Relaxed structures: Fddd TiSi2(001) on Fm-3m LaH2(111)

3 cells of TiSi2(001) on 4 of LaH2(111), with [310] along [10-1]; the film is strained by −2.9% and −3.4% in the plane and +1.7% along its normal. The learned potential PET-MAD placed the film on the substrate, for up to three pairs of terminations. DFT then relaxed up to 6 Å on each side of the interface, with the rest of the substrate held and the rest of the film rigid, and the same atoms of each slab alone.

The interface (32 H, 16 La, 36 Si and 18 Ti atoms), relaxed in r2SCAN+rVV10:
102
Lattice="7.9914 0 0 -3.9957 6.9207 0 0 0 38.4" pbc="T T F"
H -0.004 2.307 7.126
H 3.992 2.307 7.126
H -2.001 5.767 7.126
H 1.994 5.767 7.126
La 1.997 3.458 8.019
La 5.992 3.458 8.019
La -0.001 6.918 8.019
La 3.994 6.918 8.019
H 1.988 1.149 8.738
H 5.984 1.149 8.738
H -0.009 4.609 8.738
H 3.986 4.609 8.738
H 0 0.002 10.36
H 3.995 0.002 10.36
H -1.998 3.462 10.36
H 1.997 3.462 10.36
La 2 1.153 11.21
La 5.996 1.153 11.21
La 0.002 4.613 11.21
La 3.998 4.613 11.21
H 0 2.307 12.028
H 3.996 2.307 12.028
H -1.998 5.767 12.028
H 1.998 5.767 12.028
H 1.998 1.153 13.659
H 5.994 1.153 13.659
H 0 4.614 13.659
H 3.996 4.614 13.659
La -0.004 2.263 14.488
La 4.031 2.31 14.498
La -1.988 5.756 14.463
La 1.976 5.784 14.498
H -1.976 3.5 15.221
H -3.961 6.865 15.238
H 1.999 3.457 15.272
H -0.05 6.913 15.275
H 6.009 1.167 16.243
H 0.181 2.193 16.878
H 3.979 2.434 16.904
H -1.941 5.712 16.893
H 1.879 5.693 16.905
La -1.766 3.337 17.683
La 3.958 6.656 17.718
La 3.897 0.191 17.792
La 1.986 3.469 17.791
H 1.495 1.277 18.621
H 4.191 4.154 18.572
H 0.308 4.965 18.672
Si 5.99 1.087 20.046
Si -2.002 5.771 20.337
Ti 0.728 1.265 20.404
Ti 4.534 3.518 20.387
Ti 0.639 5.674 20.477
Si 3.406 1.136 20.617
Si -0.885 3.309 20.608
Si 3.306 5.858 20.566
Si 1.992 3.512 20.751
Si 1.296 0.003 22.587
Si 5.302 2.332 22.6
Si 4.012 0.024 22.675
Ti 6.619 0.073 22.659
Si 0.009 2.371 22.665
Ti -1.369 4.662 22.66
Si 1.287 4.654 22.716
Si 3.975 4.686 22.651
Ti 2.659 2.307 22.751
Ti 2.638 0.04 24.802
Si 5.29 0.011 24.829
Si -0.001 0.065 24.8
Ti 6.632 2.341 24.805
Si 4.017 2.38 24.836
Si 5.278 4.62 24.817
Si -0.019 4.678 24.833
Ti 2.642 4.654 24.824
Si 1.285 2.316 24.851
Si 1.999 1.236 26.964
Ti 4.644 1.196 26.969
Si 7.29 1.156 26.961
Si -1.997 3.543 26.964
Ti 0.648 3.503 26.969
Si 3.294 3.463 26.961
Ti -3.348 5.81 26.969
Si -0.702 5.77 26.961
Si 1.999 5.849 26.964
Ti 0.648 1.197 29.104
Si 3.282 1.176 29.116
Si 6.008 1.219 29.114
Si -0.714 3.483 29.116
Si 2.012 3.526 29.114
Ti 4.643 3.504 29.104
Si -1.984 5.833 29.114
Ti 0.647 5.811 29.104
Si 3.282 5.79 29.116
Si 3.959 0.095 31.23
Si 5.329 2.301 31.226
Si -0.036 2.401 31.23
Si 1.333 4.608 31.226
Si 3.96 4.708 31.23
Si -2.663 6.915 31.226
Ti 6.641 0.043 31.324
Ti 2.645 2.35 31.324
Ti -1.351 4.657 31.324

The strained slab of Fddd TiSi2(001) alone (36 Si and 18 Ti atoms), relaxed in r2SCAN+rVV10:
54
Lattice="7.9914 0 0 -3.9957 6.9207 0 0 0 24" pbc="T T F"
Ti 0.65 1.145 6.535
Ti 4.646 3.452 6.535
Ti 0.651 5.759 6.535
Si 3.305 1.134 6.609
Si 5.988 1.155 6.609
Si -0.691 3.441 6.609
Si 1.993 3.462 6.609
Si 3.305 5.748 6.609
Si -2.003 5.769 6.609
Si 4.001 0.033 8.757
Si 0.006 2.339 8.757
Ti 2.648 2.298 8.771
Si 5.291 2.257 8.756
Ti -1.347 4.605 8.771
Si 1.295 4.564 8.756
Si 4.001 4.646 8.757
Si -2.7 6.871 8.756
Ti 2.648 6.912 8.771
Si 0.004 0.029 10.927
Si 1.298 2.259 10.928
Si 3.999 2.336 10.927
Ti 6.644 2.298 10.914
Si 0.004 4.643 10.927
Ti 2.648 4.605 10.914
Si 5.293 4.566 10.928
Ti -1.348 6.912 10.914
Si 1.298 6.873 10.928
Ti 4.646 1.144 13.07
Si 7.292 1.104 13.062
Si 2.001 1.184 13.065
Si 3.296 3.411 13.062
Si -1.995 3.491 13.065
Ti 0.65 3.451 13.07
Si -0.7 5.718 13.062
Si 2.001 5.798 13.065
Ti 4.646 5.758 13.07
Ti 0.649 1.145 15.205
Si 3.284 1.125 15.217
Si 6.01 1.167 15.215
Si -0.712 3.431 15.217
Si 2.014 3.474 15.215
Ti 4.645 3.452 15.205
Si 3.284 5.738 15.217
Si -1.982 5.781 15.215
Ti 0.65 5.759 15.205
Si 3.962 0.043 17.331
Si 5.331 2.249 17.327
Si -0.034 2.35 17.331
Si 1.335 4.556 17.327
Si 3.962 4.657 17.331
Si -2.661 6.863 17.327
Ti 2.647 2.298 17.425
Ti -1.349 4.605 17.425
Ti 2.647 6.912 17.425
